Relaxed surfaces of TlLaTe4 (P4/nbm)

Miller indices refer to the conventional cell with roughly a = 7.0 Å, c = 8.5 Å. A slab's termination, or an adsorbate's site, needn't be the most stable one. Unless it was free, the lattice is the bulk crystal's, which may come from another functional.

A (001) slab (4 La, 16 Te and 4 Tl atoms), relaxed in r2SCAN+rVV10:
24
Lattice="6.98 0 0 0 6.98 0 0 0 32.7858" pbc="T T F"
Tl 5.235 5.235 8.051
Te 4.346 0.668 10.183
Te 6.124 2.822 10.183
Te 2.822 4.346 10.183
Te 0.668 6.124 10.183
La 1.745 1.745 11.949
La 5.235 5.235 12.283
Te 6.321 0.867 14.068
Te 4.149 2.623 14.068
Te 0.867 4.149 14.068
Te 2.623 6.321 14.068
Tl 5.235 5.235 16.348
Tl 1.745 1.745 16.437
Te 4.357 0.659 18.718
Te 6.113 2.831 18.718
Te 2.831 4.357 18.718
Te 0.659 6.113 18.718
La 1.745 1.745 20.502
La 5.235 5.235 20.837
Te 6.312 0.856 22.603
Te 4.158 2.634 22.603
Te 0.856 4.158 22.603
Te 2.634 6.312 22.603
Tl 1.745 1.745 24.735

A (310) slab (10 La, 40 Te and 10 Tl atoms), relaxed in r2SCAN+rVV10:
60
Lattice="8.5729 0 0 0 22.0728 0 0 0 25.4309" pbc="T T F"
Te 3.441 10.762 7.421
Te 5.132 21.798 7.421
Te 6.183 5.191 8.089
Te 6.099 10.472 8.096
Te 2.39 16.228 8.089
Te 2.474 21.509 8.096
Tl 8.448 7.513 8.544
Tl 0.125 18.55 8.544
La 4.328 7.817 8.615
La 4.245 18.853 8.615
Te 2.337 3.124 8.689
Te 6.236 14.161 8.689
Te 2.282 5.618 9.936
Te 6.291 16.654 9.936
La 4.196 1.077 10.44
Tl 0.048 1.38 10.391
Te 2.344 9.475 10.426
La 4.376 12.113 10.44
Tl 8.525 12.416 10.391
Te 6.229 20.511 10.426
Te 6.155 3.814 10.508
Te 2.418 14.85 10.508
Te 6.293 7.603 11.105
Te 2.28 18.639 11.105
Te 6.269 10.089 12.341
Te 2.303 21.125 12.341
Te 2.27 2.836 12.491
Te 6.303 13.872 12.491
Tl 0.019 5.518 12.715
La 4.227 5.518 12.715
La 4.346 16.555 12.715
Tl 8.554 16.555 12.715
Te 2.27 8.201 12.94
Te 6.303 19.237 12.94
Te 6.269 0.948 13.09
Te 2.303 11.984 13.09
Te 6.293 3.434 14.326
Te 2.28 14.47 14.326
Te 6.155 7.223 14.923
Te 2.418 18.259 14.923
Te 2.344 1.562 15.004
Tl 0.048 9.657 15.04
La 4.196 9.96 14.991
Te 6.229 12.598 15.004
Tl 8.525 20.693 15.04
La 4.376 20.996 14.991
Te 2.282 5.419 15.495
Te 6.291 16.455 15.495
Te 2.337 7.912 16.742
Te 6.236 18.949 16.742
La 4.328 3.22 16.816
La 4.245 14.256 16.816
Tl 8.448 3.523 16.887
Tl 0.125 14.56 16.887
Te 6.099 0.564 17.335
Te 6.183 5.845 17.342
Te 2.474 11.6 17.335
Te 2.39 16.881 17.342
Te 3.441 0.275 18.01
Te 5.132 11.311 18.01

A (211) slab (8 La, 32 Te and 8 Tl atoms), relaxed in r2SCAN+rVV10 with the first 14 atoms held:
48
Lattice="11.0551 0 0 -2.2409 12.8808 0 0 0 27.2448" pbc="T T F"
La 4.426 5.482 11.648
Tl 3.305 11.922 11.648
Tl 7.75 3.207 13.114
La 6.629 9.648 13.114
Te 3.118 0.994 13.37
Te 2.287 7.236 13.498
Te -1.327 10.776 13.558
Te 0.083 4.137 13.686
Te 6.565 6.443 14.009
Te 5.734 12.685 14.137
Te 4.361 3.345 14.198
Te 3.53 9.587 14.325
La 0.019 0.933 14.581
Tl -1.102 7.373 14.581
Te 0.571 0.313 7.571
Te 4.158 2.909 7.932
Te 0.643 11.739 7.88
Te 5.862 9.046 8.298
Te 3.119 5.377 8.537
La 8.715 10.309 8.883
Tl 9.796 3.608 9.13
La 2.283 1.308 10.178
Te 5.412 2.455 10.34
Te 7.49 5.516 10.436
Tl 1.133 7.868 10.423
Te 6.636 11.922 10.503
Te 4.564 8.667 10.708
Te -0.091 11.05 11.035
Te 1.359 4.452 11.079
Te 8.811 7.871 11.172
Te 10.246 1.3 11.427
Tl 1.096 11.625 15.981
La 2.099 5.172 16.08
Te 7.443 9.304 16.316
Te 8.837 2.708 16.476
Te 5.212 6.218 16.517
Te 4.53 12.364 16.747
Te 2.07 1.988 16.987
Te 8.849 11.536 17.241
Tl 5.432 2.648 17.291
Te 10.099 5.058 17.293
Te 1.229 8.037 17.534
La 4.308 9.212 17.5
Tl 7.854 6.944 18.563
La 9.032 0.401 18.766
Te 2.961 6.533 19.059
Te 0.878 1.545 19.435
Te 4.486 11.409 19.791

A (213) slab (10 La, 40 Te and 10 Tl atoms), relaxed in r2SCAN+rVV10 with the first 20 atoms held:
60
Lattice="13.0743 0 0 3.7265 15.1565 0 0 0 25.1251" pbc="T T F"
Te 11.927 1.539 10.754
Te 14.602 13.039 10.89
La 4.674 14.12 10.982
Tl 11.211 14.12 10.982
La 0.947 3.785 12.036
Tl 7.485 3.785 12.036
Te 4.093 4.866 12.127
Te 3.042 1.209 12.263
Te 10.876 4.806 12.403
Te 9.824 1.149 12.539
Te 5.145 11.243 12.587
Te 4.093 7.587 12.722
Te 11.927 11.183 12.862
Te 10.876 7.526 12.998
Tl 7.485 8.607 13.089
La 14.022 8.607 13.089
Tl 7.485 13.429 14.143
La 14.022 13.429 14.143
Te 4.093 14.509 14.235
Te 3.042 10.853 14.371
Te 7.067 5.846 7.34
Te 7.027 0.128 7.354
Te 10.691 12.521 7.845
Tl 15.192 14.077 7.786
Te 1.404 0.601 8.197
Te 7.529 3.195 8.192
Te 4.901 12.343 8.247
La 7.923 14.012 8.185
Te 2.713 7.075 8.628
Te 1.539 3.37 8.738
Tl 11.148 4.319 9.029
La 4.647 4.414 9.042
Te 6.807 6.931 9.87
La 4.612 9.485 9.899
Tl 11.216 9.719 9.918
Te 7.778 10.15 10.128
Te 5.033 1.351 10.249
Te 14.575 10.337 10.278
Te 13.624 6.706 10.359
Te 7.918 12.809 11.032
Te 10.777 14.74 14.093
Te 13.468 2.055 14.847
Te 14.419 5.686 14.766
Te 9.936 11.041 14.876
Te 7.191 2.243 14.997
Tl 3.754 2.673 15.207
La 10.357 2.908 15.226
Te 8.162 5.461 15.256
La 10.322 7.979 16.083
Tl 3.821 8.073 16.096
Te 13.43 9.022 16.387
Te 12.256 5.317 16.497
Te 10.068 0.05 16.878
Te 7.44 9.197 16.933
Te 13.565 11.791 16.928
La 10.773 13.537 16.94
Tl 3.504 13.472 17.339
Te 8.005 15.028 17.28
Te 7.902 6.546 17.785
Te 7.942 12.264 17.771

A (311) slab (10 La, 40 Te and 10 Tl atoms), relaxed in r2SCAN+rVV10 with the first 20 atoms held:
60
Lattice="11.0551 0 0 2.1662 17.6751 0 0 0 26.3278" pbc="T T F"
Te 10.972 6.353 11.377
Te 3.08 10.701 11.652
Te 5.284 13.788 11.98
Tl 3.305 7.175 12.095
Tl 9.916 16.013 12.095
Te 7.937 9.4 12.21
Te 10.141 12.487 12.539
Te 2.25 16.835 12.814
Te 2.287 2.247 13.142
La 6.629 4.689 13.164
La 2.185 13.526 13.164
Te 6.527 15.968 13.186
Te 6.565 1.38 13.514
Te 9.728 5.728 13.789
Te 11.932 8.815 14.117
Tl 9.953 2.202 14.233
Tl 5.509 11.04 14.233
Te 3.53 4.428 14.348
Te 5.734 7.515 14.676
Te 8.898 11.862 14.951
Te 5.748 17.434 7.773
Te 9.365 9.002 8.197
Te 5.895 4.808 8.302
Te 11.661 7.49 8.291
Tl 11.942 17.013 8.272
Te 11.057 12.055 8.813
La 8.747 5.967 9.126
La 4.443 14.645 9.112
Te 7.524 15.776 9.07
Te 4.419 11.437 9.318
Te 7.562 1.034 9.83
Te 12.351 14.254 9.988
Tl 7.821 12.123 10.118
Tl 1.189 3.381 10.213
Te 3.552 17.435 10.387
Te 4.593 3.993 10.6
La 4.513 0.719 10.967
Te 8.843 3.221 11.003
Te 6.605 7.289 10.965
La 11.029 9.658 10.967
Te 11.027 14.995 15.324
La 8.84 8.557 15.361
Te 2.209 10.926 15.363
La 4.301 17.496 15.361
Te 4.221 14.222 15.727
Te 5.262 0.78 15.941
Tl 7.625 14.834 16.115
Tl 0.993 6.092 16.21
Te 7.518 3.961 16.34
Te 12.307 17.181 16.497
Te 4.395 6.778 17.01
La 4.371 3.57 17.216
La 11.122 12.248 17.201
Te 1.29 2.44 17.258
Te 8.812 6.16 17.515
Te 8.208 10.725 18.037
Te 2.919 13.407 18.026
Tl 7.927 1.202 18.056
Te 10.504 9.214 18.13
Te 3.066 0.781 18.554

A (311) slab (10 La, 40 Te and 10 Tl atoms), relaxed in r2SCAN+rVV10 with the first 23 atoms held:
60
Lattice="11.0551 0 0 2.1662 17.6751 0 0 0 25.9995" pbc="T T F"
La 8.833 8.553 11.142
Te 11.101 14.949 11.12
La 4.388 17.391 11.142
Te 2.12 10.995 11.164
Te 4.324 14.082 11.492
Te 5.321 0.755 11.767
Te 7.525 3.842 12.095
Tl 1.102 6.067 12.21
Tl 7.712 14.905 12.21
Te 12.345 17.13 12.326
Te 1.327 2.542 12.654
Te 4.491 6.889 12.929
La 4.426 3.581 13.279
Te 8.768 6.023 13.301
Te 6.694 9.976 13.257
La 11.036 12.418 13.279
Te 10.972 9.11 13.63
Te 3.08 13.457 13.904
Te 5.284 16.544 14.233
Tl 7.75 1.094 14.348
Tl 3.305 9.932 14.348
Te 7.937 12.157 14.463
Te 10.141 15.244 14.792
Te 8.014 7.532 7.914
Te 5.343 13.666 7.968
Tl 9.929 16.065 8.209
Te 10.323 12.613 8.36
Tl 3.073 7.088 8.451
Te 2.461 16.872 8.507
Te 2.275 2.03 8.898
La 2.227 13.794 9.1
Te 6.55 15.844 9.1
La 6.718 4.732 9.234
Te 9.745 5.88 9.273
Te 6.612 1.457 9.392
Tl 10.113 1.945 9.927
Te 11.893 8.808 10.021
Te 3.55 4.278 10.066
Tl 5.573 11.19 10.229
Te 5.765 7.489 10.499
Te 8.977 11.837 10.669
Te 11.167 1.883 15.107
Te 4.477 0.979 15.42
Te 2.298 5.092 15.422
La 6.539 7.544 15.413
La 2.212 16.282 15.469
Te 6.514 4.234 15.82
Te 9.723 8.444 16.039
Tl 9.975 4.942 16.194
Te 11.98 11.574 16.364
Te 3.552 7.297 16.595
Tl 5.298 13.286 16.596
Te 8.769 14.464 17.087
La 2.366 2.329 17.306
La 8.837 11.267 17.286
Te 6.021 9.975 17.453
Te 2.083 13.792 17.551
Te 5.231 3.473 18.141
Te 4.042 16.938 18.131
Te 10.585 0.691 18.189

A (212) slab (10 La, 40 Te and 10 Tl atoms), relaxed in r2SCAN+rVV10 with the first 22 atoms held:
60
Lattice="11.0551 0 0 -4.4071 14.9727 0 0 0 27.487" pbc="T T F"
Te -1.289 11.364 11.547
Tl 3.343 5.051 11.851
Te -0.046 6.14 11.935
La 6.667 12.538 11.851
Te 0.914 2.46 12.097
Te 3.568 11.875 12.867
Te 4.528 8.195 13.029
La 8.87 1.797 13.113
Tl 1.139 9.284 13.113
Te 5.771 2.971 13.416
Te 2.324 14.264 13.579
Te -2.25 8.536 13.908
Te -1.289 4.856 14.071
La 6.667 6.03 14.374
Tl -1.064 13.516 14.374
Te 6.602 14.605 14.458
Te 7.562 10.924 14.62
Te 3.568 5.368 15.39
Te 4.528 1.687 15.552
Tl 1.139 2.776 15.636
La 4.463 10.262 15.636
Te 1.364 11.436 15.94
Te -1.885 6.46 7.948
Te 7.98 9.769 7.888
Tl 5.932 7.007 8.012
Te 10.086 1.06 8.394
Te 2.823 2.903 8.429
La -2.396 14.906 8.446
Te 6.74 12.215 8.548
Te 2.199 6.559 9.066
La -0.061 4.154 9.307
Tl 3.208 11.508 9.43
Te -0.096 12.781 9.478
Te 1.011 8.93 9.735
Te 7.956 3.407 10.358
Tl 5.377 1.102 10.515
La -2.169 8.272 10.542
Te 4.467 14.703 10.508
Te 5.735 9.448 10.837
Te 6.715 5.781 11.08
Te 2.192 0.082 11.564
Te 2.29 7.746 15.923
Te 8.822 2.046 16.407
Te 5.395 13.352 16.65
La 2.243 14.528 16.945
Tl -0.895 6.725 16.972
Te 6.663 8.096 16.979
Te 7.581 4.42 17.129
Te -0.936 13.87 17.752
Te 0.171 10.019 18.009
Tl -3.134 11.292 18.057
La 4.543 3.674 18.18
Te 2.283 1.269 18.421
Te 4.39 10.584 18.939
La 2.471 7.894 19.041
Te 1.658 4.924 19.058
Te 5.451 6.767 19.093
Tl 9.605 0.82 19.475
Te 6.367 1.367 19.539
Te 3.15 13.03 19.599

A (213) slab (10 La, 40 Te and 10 Tl atoms), relaxed in r2SCAN+rVV10 with the first 24 atoms held:
60
Lattice="13.0743 0 0 3.7265 15.1565 0 0 0 27.2329" pbc="T T F"
La 0.947 3.785 12.036
Tl 7.485 3.785 12.036
Te 4.093 4.866 12.127
Te 3.042 1.209 12.263
Te 10.876 4.806 12.403
Te 9.824 1.149 12.539
Te 5.145 11.243 12.587
Te 4.093 7.587 12.722
Te 11.927 11.183 12.862
Te 10.876 7.526 12.998
Tl 7.485 8.607 13.089
La 14.022 8.607 13.089
Tl 7.485 13.429 14.143
La 14.022 13.429 14.143
Te 4.093 14.509 14.235
Te 3.042 10.853 14.371
Te 10.876 14.449 14.511
Te 9.824 10.793 14.646
Te 1.418 5.73 14.694
Te 13.441 2.074 14.83
Te 8.201 5.67 14.97
Te 7.149 2.014 15.106
Tl 3.758 3.094 15.197
La 10.295 3.094 15.197
Tl 15.366 14.357 7.787
Te 1.537 0.587 8.288
Te 4.602 12.236 8.367
Te 2.497 7.14 8.692
Te 1.434 3.338 8.791
La 4.437 4.66 9.049
Te 6.532 6.886 9.289
La 4.606 9.402 9.901
Tl 11.2 9.262 10.075
Te 7.811 10.277 10.333
Te 14.529 10.337 10.303
Te 13.463 6.66 10.426
Te 5.123 1.74 10.488
Te 11.899 1.51 10.682
Te 14.565 13.054 10.898
Te 7.903 12.935 10.962
La 4.696 14.067 10.952
Tl 11.08 14.238 11.127
Tl 3.89 7.797 16.105
La 10.273 7.969 16.281
Te 13.479 8.982 16.335
Te 7.066 9.101 16.271
Te 12.418 5.369 16.551
Te 6.12 5.139 16.745
Te 10.854 0.219 16.806
Te 13.514 11.698 16.93
Te 7.158 11.759 16.9
Tl 3.77 12.774 17.158
La 10.363 12.634 17.332
Te 8.438 15.15 17.944
La 6.805 2.219 18.184
Te 9.808 3.541 18.442
Te 12.472 14.896 18.541
Te 9.705 6.292 18.945
Te 10.367 9.8 18.866
Tl 12.677 7.679 19.446
